Relaxed crystal structures

RbAs (P212121), relaxed in r2SCAN+rVV10:
{"group": "P2_12_12_1", "cell": {"a": 6.56, "b": 6.88, "c": 11.98}, "sites": [["Rb", "4a", 0.0959, 0.1122, 0.4153], ["Rb", "4a", 0.1723, 0.3378, 0.78], ["As", "4a", 0.0913, 0.5727, 0.5286], ["As", "4a", 0.1738, 0.1811, 0.1086]]}
